Relaxed surfaces of EuGd2BeO5 (P21/c)

Miller indices refer to the conventional cell with roughly a = 7.1 Å, b = 6.5 Å, c = 9.4 Å, beta = 90.4°. A slab's termination, or an adsorbate's site, needn't be the most stable one. Unless it was free, the lattice is the bulk crystal's, which may come from another functional.

A (001) slab (8 Be, 8 Eu, 16 Gd and 40 O atoms, net moment 57.9 μB), relaxed in r2SCAN with the first 36 atoms held:
72
Lattice="6.4751 0 0 0 7.126 0 0 0 33.5669" pbc="T T F"
Eu 5.944 7.005 12.428
Gd 5.938 3.747 12.466
O 4.311 1.977 12.883
O 4.095 5.229 12.925
O 0.858 1.933 13.389
O 1.074 5.186 13.432
Gd 2.7 3.415 13.849
Eu 2.706 0.157 13.887
Be 4.485 5.317 14.57
O 5.303 3.973 14.861
O 5.22 6.709 14.889
Gd 5.858 1.788 15.295
O 3.095 5.198 15.42
O 3.38 1.928 15.593
Gd 0.617 5.338 15.718
O 1.255 0.417 16.124
O 1.172 3.153 16.151
Be 1.991 1.809 16.442
Eu 3.769 6.969 17.125
Gd 3.775 3.711 17.163
O 5.402 1.94 17.58
O 5.617 5.193 17.623
O 2.38 1.897 18.087
O 2.164 5.149 18.13
Gd 0.537 3.379 18.546
Eu 0.531 0.121 18.585
Be 5.228 5.281 19.268
O 4.41 3.937 19.558
O 4.493 6.673 19.586
Gd 3.855 1.752 19.992
O 0.143 5.161 20.117
O 6.333 1.892 20.29
Gd 2.62 5.301 20.415
O 1.982 0.38 20.821
O 2.065 3.116 20.849
Be 1.247 1.773 21.139
Eu 3.882 7.098 7.783
Gd 3.803 3.659 7.886
O 5.309 1.982 8.266
O 5.481 5.216 8.276
O 2.333 1.995 8.645
O 2.271 5.17 8.729
Eu 0.547 0.166 9.139
Gd 0.514 3.468 9.139
Be 5.211 5.345 9.891
O 4.489 6.753 10.207
O 4.446 4.001 10.31
Gd 3.844 1.822 10.625
O 0.175 5.255 10.689
O 6.35 1.952 10.873
Gd 2.623 5.364 11.037
O 1.979 0.447 11.423
O 2.052 3.19 11.461
Be 1.242 1.842 11.737
Eu 5.963 6.928 21.838
Gd 5.936 3.676 21.88
O 4.107 5.198 22.216
O 4.335 1.848 22.259
O 0.814 1.829 22.766
O 1.039 5.186 22.772
Eu 2.779 0.092 23.38
Gd 2.76 3.371 23.367
Be 4.47 5.277 24.008
O 5.306 3.933 24.139
O 5.276 6.639 24.141
O 2.988 5.23 24.626
Gd 5.779 1.73 24.665
O 3.398 1.787 24.936
Gd 0.676 5.288 24.994
O 1.149 0.415 25.384
O 1.133 3.054 25.393
Be 1.966 1.742 25.529

A (110) slab (12 Be, 12 Eu, 24 Gd and 60 O atoms, net moment 86.7 μB), relaxed in r2SCAN:
108
Lattice="9.3955 0 0 0.0552 9.6283 0 0 0 29.2645" pbc="T T F"
O 2.906 8.019 7.914
Gd 1.822 0.548 7.999
Eu 3.069 5.55 7.962
O 1.889 2.831 8.084
Gd 9.247 3.607 8.327
Gd 4.988 8.457 8.43
O 4.112 0.893 8.645
O 0.145 8.875 8.556
O 4.743 3.789 8.739
O 0.696 5.68 8.653
O 8.602 1.678 9.237
O 5.415 6.379 9.167
O 6.875 9.387 9.275
Be 8.427 0.086 9.379
O 7.327 4.408 9.367
Eu 8.012 6.985 9.391
Gd 6.254 2.162 9.534
Be 5.719 4.817 9.456
Gd 3.04 3.072 10.067
Be 3.773 0.509 10.153
Be 0.996 5.263 10.151
Eu 1.679 7.899 10.157
O 2.129 0.776 10.328
O 0.658 3.738 10.517
O 2.638 5.447 10.465
O 4.179 8.616 10.569
O 4.609 1.534 11.083
O 5.451 4.382 11.118
O 8.821 9.143 11.051
O 0.133 6.158 11.205
Gd 0.153 1.701 11.477
Gd 4.581 6.502 11.503
O 7.272 2.157 11.747
Gd 7.744 4.589 11.709
Eu 6.42 9.372 11.752
O 6.847 6.764 11.971
O 2.642 2.884 12.55
Gd 1.672 5.032 12.727
Eu 3.082 0.252 12.756
O 2.102 7.464 12.757
Gd 4.931 3.095 12.952
Gd 9.219 7.899 12.97
O 9.308 3.486 13.243
O 0.623 0.541 13.448
O 4.05 5.301 13.365
O 4.828 8.106 13.446
O 5.307 1.027 13.991
O 6.822 4.185 14
O 8.791 5.897 14.025
O 7.329 8.817 14.169
Be 8.473 4.363 14.33
Eu 7.77 1.728 14.355
Gd 6.397 6.537 14.359
Be 5.677 9.136 14.389
Eu 1.625 2.627 14.909
Be 3.774 4.846 14.875
Gd 3.054 7.446 14.906
Be 0.977 9.62 14.935
O 2.122 5.166 15.095
O 0.659 8.085 15.239
O 2.573 0.169 15.264
O 4.088 3.327 15.273
O 8.772 3.814 15.816
O 4.623 5.877 15.818
O 5.4 8.682 15.899
O 0.088 0.869 16.022
Gd 4.464 1.259 16.312
Gd 0.232 6.084 16.294
Eu 6.313 4.102 16.508
O 7.349 6.518 16.507
Gd 7.778 8.951 16.538
O 6.753 1.47 16.714
O 2.603 7.219 17.294
O 2.124 2.197 17.518
Eu 3.031 4.611 17.513
Gd 1.706 9.393 17.555
Gd 9.242 2.653 17.787
Gd 4.869 7.48 17.762
O 9.318 7.825 18.06
O 4 9.6 18.146
O 4.786 2.821 18.182
O 0.629 4.84 18.213
O 8.737 0.617 18.747
O 5.272 5.367 18.696
O 6.813 8.536 18.799
O 7.266 3.579 18.936
Be 5.622 3.845 19.111
Eu 7.772 6.084 19.108
Be 8.454 8.72 19.114
Gd 6.355 1.283 19.197
Gd 3.142 2.192 19.731
Be 3.732 9.166 19.808
Be 0.968 4.269 19.886
Eu 1.438 6.998 19.874
O 2.124 9.575 19.898
O 0.794 2.677 20.027
O 2.575 4.596 19.99
O 4.036 7.604 20.098
O 4.652 0.566 20.525
O 5.283 3.461 20.619
O 8.755 8.303 20.612
O 9.306 5.108 20.709
Gd 4.463 5.526 20.835
Gd 0.149 0.748 20.938
O 7.507 1.524 21.18
Gd 7.573 3.807 21.265
Eu 6.382 8.433 21.302
O 6.545 5.964 21.35

A (10-2) slab (12 Be, 12 Eu, 24 Gd and 60 O atoms, net moment 84 μB), relaxed in r2SCAN:
108
Lattice="6.4751 0 0 0 17.0094 0 0 0 26.2053" pbc="T T F"
Eu 3.727 3.762 7.63
Eu 5.986 12.267 7.63
O 2.846 6.894 7.931
O 5.38 7.93 7.91
O 0.392 15.399 7.931
O 4.332 16.435 7.91
Gd 0.591 6.421 8.103
Gd 2.647 14.926 8.103
O 2.233 1.978 8.183
O 1.005 10.483 8.183
Be 4.362 6.844 8.275
Be 5.351 15.349 8.275
Gd 0.391 0.683 8.597
O 5.321 2.263 8.584
Gd 2.846 9.188 8.597
O 4.392 10.767 8.584
O 1.246 4.471 8.998
O 4.97 5.552 8.977
O 1.991 12.976 8.998
O 4.743 14.057 8.977
Be 1.89 3.047 9.429
Be 1.347 11.552 9.429
Gd 3.724 0.959 9.664
Gd 5.989 9.464 9.664
O 1.008 7.671 9.86
O 2.23 16.176 9.86
O 3.342 3.38 10.134
O 6.371 11.885 10.134
Gd 5.783 3.733 10.359
O 4.025 8.173 10.375
Gd 3.93 12.238 10.359
O 5.688 16.677 10.375
O 1.069 2.13 10.451
Eu 2.763 5.888 10.488
O 2.169 10.634 10.451
Eu 0.474 14.393 10.488
Eu 5.911 6.96 11.689
Eu 3.802 15.464 11.689
Gd 0.558 0.573 12.018
O 5.3 2.242 12.027
O 0.814 4.709 11.954
Gd 2.68 9.077 12.018
O 4.412 10.747 12.027
O 2.423 13.214 11.954
O 3.094 0.82 12.111
O 0.143 9.325 12.111
O 4.321 4.97 12.295
O 5.392 13.475 12.295
Gd 2.708 3.169 12.384
Gd 0.53 11.673 12.384
O 1.97 6.997 12.779
O 1.268 15.502 12.779
Be 4.467 1.232 12.934
Be 5.246 9.737 12.934
Be 1.229 5.65 13.271
Be 2.008 14.155 13.271
O 4.505 8.389 13.426
O 5.207 16.894 13.426
Gd 5.945 3.713 13.821
Gd 3.767 12.218 13.821
O 1.083 1.912 13.91
O 2.155 10.416 13.91
O 6.332 6.061 14.094
O 3.381 14.566 14.094
O 2.063 4.64 14.179
Gd 3.795 6.309 14.187
O 1.175 13.144 14.179
Gd 5.918 14.814 14.187
O 4.052 2.173 14.251
O 5.661 10.677 14.251
Eu 0.564 8.427 14.516
Eu 2.674 16.932 14.516
Eu 6.001 0.994 15.717
Eu 3.712 9.498 15.717
Gd 2.545 3.149 15.847
O 4.306 4.752 15.754
O 2.45 7.214 15.83
Gd 0.693 11.653 15.847
O 5.406 13.257 15.754
O 0.787 15.719 15.83
O 0.104 3.502 16.071
O 3.133 12.006 16.071
O 5.467 7.716 16.346
O 4.245 16.22 16.346
Gd 0.487 5.923 16.541
Gd 2.751 14.428 16.541
Be 5.128 3.835 16.776
Be 4.585 12.339 16.776
O 1.732 1.329 17.229
O 4.484 2.411 17.207
O 1.505 9.834 17.229
O 5.229 10.916 17.207
O 2.083 4.619 17.622
Gd 3.629 6.198 17.608
O 1.155 13.124 17.622
Gd 6.084 14.703 17.608
Be 1.125 0.037 17.93
Be 2.113 8.542 17.93
O 5.471 4.903 18.022
O 4.242 13.408 18.022
Gd 3.828 0.461 18.102
Gd 5.884 8.966 18.102
O 1.095 7.456 18.296
O 3.629 8.492 18.275
O 2.143 15.961 18.296
O 6.083 16.997 18.275
Eu 0.489 3.12 18.576
Eu 2.749 11.624 18.576
